Relaxed structures: bilayer TcTe2

The layers stand free in vacuum.

The bilayer (8 Tc and 16 Te atoms), relaxed in r2SCAN+rVV10:
24
Lattice="7.0302 0.0048 0 -3.5587 6.2731 0 0 0 25.92" pbc="T T F"
Te 5.187 1.035 7.432
Te 1.795 0.734 7.673
Te 3.402 4.128 7.96
Te 0.038 3.931 8.143
Tc 3.754 0.125 9.434
Tc 6.769 0.273 9.381
Tc 1.989 2.502 9.54
Tc 5.006 2.653 9.488
Te -1.868 5.117 10.77
Te 1.797 4.915 10.952
Te -0.067 2.038 11.254
Te 3.573 1.751 11.495
Te -0.082 5.478 14.425
Te 3.557 5.191 14.666
Te 1.694 2.313 14.968
Te 5.359 2.112 15.15
Tc -1.515 4.575 16.432
Tc 1.502 4.727 16.38
Tc 0.28 0.682 16.539
Tc 3.296 0.831 16.486
Te 3.453 3.298 17.777
Te 0.089 3.101 17.96
Te 5.255 0.222 18.247
Te -1.696 6.193 18.488

One layer alone (4 Tc and 8 Te atoms), relaxed in r2SCAN+rVV10:
12
Lattice="7.0302 0.0048 0 -3.5587 6.2731 0 0 0 25.92" pbc="T T F"
Te -0.082 5.489 14.429
Te 3.557 5.193 14.671
Te 1.694 2.308 14.962
Te 5.36 2.114 15.144
Tc -1.515 4.576 16.431
Tc 1.5 4.725 16.379
Tc 0.282 0.681 16.541
Tc 3.297 0.831 16.489
Te 3.452 3.298 17.775
Te 0.087 3.098 17.957
Te 5.255 0.219 18.249
Te -1.695 6.192 18.491
